Relaxed point defects in SnGe7 (P-43m)

Each is one defect in a periodic cell, named by the atoms that it adds and removes. Nearby atoms may have rearranged, and its site needn't be the most stable one. Unless it was free, the lattice is the bulk crystal's, which may come from another functional.

One interstitial H atom (Ge28HSn4), relaxed in r2SCAN with the lattice free:
33
Lattice="5.8395 5.8486 5.7931 -5.7932 5.8485 -5.8395 -5.8197 5.8022 5.8197" pbc="T T T"
Ge -5.842 8.666 -2.98
Ge -4.28 4.323 -1.544
Ge -4.509 9.885 -1.315
Ge -8.691 8.76 -0.069
Ge -2.89 2.917 -0.031
Sn -5.78 5.818 -0.044
Ge -2.844 8.666 0.018
Sn -5.825 11.689 0.001
Ge -1.462 10.168 1.448
Ge -1.479 4.319 1.478
Ge -4.281 7.293 1.495
Ge -7.302 10.14 1.478
Ge -2.885 5.803 2.891
Ge -5.755 8.76 2.867
Ge 0.046 8.766 2.859
Ge -8.7 11.636 2.876
Ge -2.876 11.651 2.855
H 2.214 5.09 3.595
Ge -1.48 13.141 4.25
Ge -4.296 4.303 4.278
Ge -1.467 7.329 4.258
Ge -7.229 7.379 4.3
Ge -4.262 10.152 4.265
Ge -7.27 13.138 4.259
Ge -2.885 8.724 5.77
Sn -5.778 11.626 5.781
Ge -1.421 10.118 7.23
Ge -4.284 13.228 7.198
Ge -4.289 7.289 7.286
Ge 1.551 7.329 7.276
Ge -2.641 11.895 8.449
Ge 0.038 8.724 8.694
Sn 0.028 11.626 11.587

Ga in place of one Sn atom (GaGe42Sn5), relaxed in r2SCAN:
48
Lattice="-5.7946 -5.7946 5.7946 -5.7946 5.7946 5.7946 -17.3839 0 0" pbc="T T T"
Sn -5.786 0 0.015
Ga 0 0 0
Ge -1.41 -1.407 1.41
Ge -10.093 1.494 1.493
Ge -4.287 1.511 1.515
Ge -11.587 -2.896 2.896
Ge -5.804 -2.925 2.926
Ge -20.255 -0.012 2.875
Ge -14.515 0.015 2.868
Ge -8.689 -0.003 2.9
Ge -17.374 2.87 2.869
Ge -11.591 2.899 2.899
Ge -5.777 2.923 2.925
Ge -13.086 -4.3 4.301
Ge -15.89 -1.496 4.286
Ge -10.08 -1.51 4.305
Ge -4.287 -1.501 4.286
Ge -18.894 1.511 4.292
Ge -13.095 1.488 4.286
Ge -7.291 1.507 4.298
Ge -15.892 4.284 4.285
Ge -10.081 4.298 4.299
Ge -7.202 -4.385 4.388
Ge -20.311 -2.925 5.804
Ge -14.487 -2.89 5.795
Ge -8.662 -2.925 5.786
Sn -17.392 0.002 5.793
Sn -11.581 0.002 5.797
Sn -5.795 -0.005 5.795
Ge -20.308 2.923 5.777
Ge -14.487 2.893 5.795
Ge -8.666 2.923 5.812
Ge -21.772 -4.385 7.201
Ge -18.893 -1.51 7.284
Ge -13.083 -1.496 7.303
Ge -7.303 -1.501 7.303
Ge -21.682 1.507 7.291
Ge -15.879 1.488 7.303
Ge -10.079 1.511 7.297
Ge -18.892 4.298 7.29
Ge -13.081 4.284 7.304
Ge -20.284 -0.003 8.689
Ge -14.458 0.015 8.721
Ge -8.718 -0.012 8.714
Ge -23.196 2.923 8.665
Ge -24.686 1.511 10.074
Ge -10.179 -1.407 10.18
Sn -23.188 0 11.574

Ga in place of one Ge atom (GaGe41Sn6), relaxed in r2SCAN:
48
Lattice="-5.7946 -5.7946 5.7946 -5.7946 5.7946 5.7946 -17.3839 0 0" pbc="T T T"
Sn -17.362 0.004 0.007
Sn -5.797 0.004 0.003
Ge -18.879 -1.488 1.503
Ge -7.288 -1.497 1.507
Ge -15.889 1.511 1.515
Ge -4.288 1.495 1.498
Ge -5.8 -2.896 2.911
Ge -20.285 -0.004 2.922
Ge -14.483 -0.004 2.872
Ge -8.692 0.007 2.897
Ga -17.384 2.896 2.897
Ge -11.593 2.898 2.905
Ge -13.079 -4.287 4.291
Ge -7.294 -4.3 4.309
Ge -21.685 -1.507 4.313
Ge -15.888 -1.488 4.292
Ge -10.096 -1.497 4.287
Ge -18.879 1.511 4.279
Ge -13.096 1.495 4.297
Ge -7.287 1.505 4.296
Ge -15.888 4.279 4.279
Ge -10.092 4.3 4.3
Ge -4.294 4.293 4.292
Ge -20.277 -2.921 5.799
Ge -14.49 -2.893 5.79
Ge -8.693 -2.878 5.795
Sn -17.406 0.004 5.788
Sn -11.587 0.004 5.791
Sn -5.814 -0.008 5.805
Ge -20.285 2.874 5.79
Ge -14.485 2.917 5.794
Ge -8.689 2.902 5.799
Ge -15.892 -4.29 7.294
Ge -24.675 -1.516 7.31
Ge -18.885 -1.502 7.297
Ge -13.087 -1.494 7.289
Ge -21.686 1.49 7.298
Ge -15.884 1.495 7.28
Ge -10.099 1.508 7.299
Ge -18.878 4.287 7.277
Ge -11.586 -2.897 8.684
Ge -20.281 -0.001 8.71
Ge -14.487 0.002 8.692
Ge -8.692 -0.001 8.674
Ge -23.179 2.895 8.692
Ge -17.379 2.899 8.678
Ge -24.671 1.49 10.086
Sn -23.159 -0.008 11.579

One Sn vacancy (Ge42Sn5), relaxed in r2SCAN:
47
Lattice="-5.7946 -5.7946 5.7946 -5.7946 5.7946 5.7946 -17.3839 0 0" pbc="T T T"
Sn -5.76 0.001 0.057
Ge -4.259 1.542 1.554
Ge -14.623 0.017 2.746
Ge -20.142 -0.003 2.79
Ge -11.582 -2.901 2.906
Ge -8.701 -0.018 2.885
Ge -5.787 -2.937 2.972
Ge -5.782 2.943 2.983
Ge -4.236 -1.464 4.23
Ge -13.148 1.465 4.222
Ge -13.074 -4.313 4.324
Ge -15.9 -1.495 4.259
Ge -10.07 -1.523 4.308
Ge -18.88 1.529 4.288
Ge -7.307 1.483 4.287
Ge -15.892 4.255 4.272
Ge -10.07 4.286 4.314
Ge -21.967 4.469 4.617
Ge -6.977 -4.44 4.653
Ge -20.339 -2.919 5.766
Ge -14.487 -2.877 5.795
Ge -8.634 -2.919 5.824
Sn -17.372 0.006 5.814
Sn -11.601 0.006 5.776
Sn -5.795 -0.015 5.795
Ge -20.337 2.924 5.783
Ge -14.487 2.87 5.795
Ge -8.636 2.924 5.806
Ge -21.997 -4.44 6.936
Ge -7.006 4.469 6.973
Ge -15.899 -4.313 7.265
Ge -18.904 -1.523 7.281
Ge -13.073 -1.495 7.33
Ge -21.666 1.483 7.302
Ge -10.093 1.529 7.302
Ge -18.903 4.286 7.275
Ge -13.082 4.255 7.318
Ge -24.738 -1.464 7.36
Ge -15.825 1.465 7.367
Ge -23.186 -2.937 8.618
Ge -23.191 2.943 8.606
Ge -17.391 -2.901 8.684
Ge -20.272 -0.018 8.704
Ge -14.351 0.017 8.844
Ge -8.831 -0.003 8.8
Ge -24.715 1.542 10.035
Sn -23.213 0.001 11.532

In in place of one Ge atom (Ge83InSn12, charge -1), relaxed in r2SCAN:
96
Lattice="5.7946 11.5893 5.7946 5.7946 5.7946 -11.5893 -5.7946 11.5893 -5.7946" pbc="T T T"
Ge 0.005 14.482 -14.486
Ge 1.491 15.909 -13.094
Ge 4.288 18.883 -13.091
Sn 5.77 11.596 -11.6
Ge 2.89 14.488 -11.595
Sn -0.032 17.375 -11.583
Ge 2.917 20.293 -11.572
Sn 5.791 23.174 -11.589
Ge 4.221 10.148 -10.146
Ge 1.483 13.109 -10.101
Ge 7.29 13.07 -10.088
Ge -1.5 15.882 -10.079
Ge 4.3 15.887 -10.1
Ge 1.492 18.885 -10.109
Ge 7.292 18.876 -10.084
Ge 4.308 21.677 -10.085
Ge 0.005 8.684 -8.692
In 5.796 8.684 -8.693
Ge -2.879 11.577 -8.693
Ge 2.871 11.598 -8.712
Ge 0.006 14.481 -8.703
Ge 5.799 14.473 -8.69
Ge 2.897 17.374 -8.7
Ge 0 20.272 -8.696
Ge 5.797 20.277 -8.694
Ge 2.899 23.168 -8.69
Ge 8.689 23.165 -8.687
Ge 1.503 10.092 -7.291
Ge -1.465 13.088 -7.318
Ge 4.298 13.075 -7.3
Ge 1.498 15.887 -7.301
Ge 7.29 15.889 -7.29
Ge 4.298 18.881 -7.303
Ge 10.094 18.885 -7.277
Ge 1.491 21.685 -7.296
Ge 7.275 21.675 -7.307
Ge 4.292 24.684 -7.295
Ge 4.205 7.247 -7.246
Ge 7.367 10.152 -7.244
Sn -0.004 5.794 -5.781
Ge 2.865 8.653 -5.76
Sn -5.764 11.569 -5.805
Sn 0.004 11.578 -5.798
Sn 5.825 11.601 -5.78
Ge -2.86 14.445 -5.816
Ge 2.901 14.47 -5.798
Ge 8.702 14.484 -5.785
Sn 0.004 17.371 -5.797
Sn 5.797 17.381 -5.791
Ge 2.902 20.27 -5.802
Ge 8.671 20.293 -5.807
Sn 5.797 23.176 -5.801
Ge 2.892 26.068 -5.786
Ge -4.215 13.035 -4.353
Ge 1.478 7.286 -4.258
Ge -1.473 10.072 -4.301
Ge 4.3 10.09 -4.32
Ge 1.497 13.083 -4.299
Ge 7.285 13.11 -4.278
Ge -1.501 15.889 -4.304
Ge 4.296 15.885 -4.305
Ge 10.094 15.904 -4.295
Ge 1.506 18.871 -4.312
Ge 7.297 18.879 -4.297
Ge 4.302 21.681 -4.311
Ge 0.002 2.887 -2.888
Ge 2.893 5.771 -2.882
Ge -0.005 8.677 -2.885
Ge -2.866 11.554 -2.921
Ge 2.899 11.56 -2.901
Ge 0 14.475 -2.898
Ge 5.775 14.474 -2.878
Ge 8.661 17.342 -2.868
Ge -2.861 17.395 -2.871
Ge 2.901 17.364 -2.894
Ge 0.028 20.275 -2.912
Ge 1.495 4.288 -1.477
Ge -1.508 7.308 -1.509
Ge 4.297 7.292 -1.5
Ge 1.492 10.087 -1.494
Ge 4.277 13.077 -1.5
Ge 1.49 15.886 -1.496
Ge 7.257 15.871 -1.489
Ge -1.471 18.913 -1.507
Ge 4.297 18.882 -1.503
Ge 1.504 21.676 -1.52
Ge 2.894 8.674 0.01
Sn 0.002 11.59 0
Sn 5.795 11.585 -0.001
Ge 2.891 14.473 0.009
Ge 2.901 20.27 0
Ge 4.3 10.093 1.492
Ge 7.291 13.083 1.501
Ge 4.293 15.886 1.497
Ge 1.495 18.88 1.492
Ge 2.91 11.577 2.91
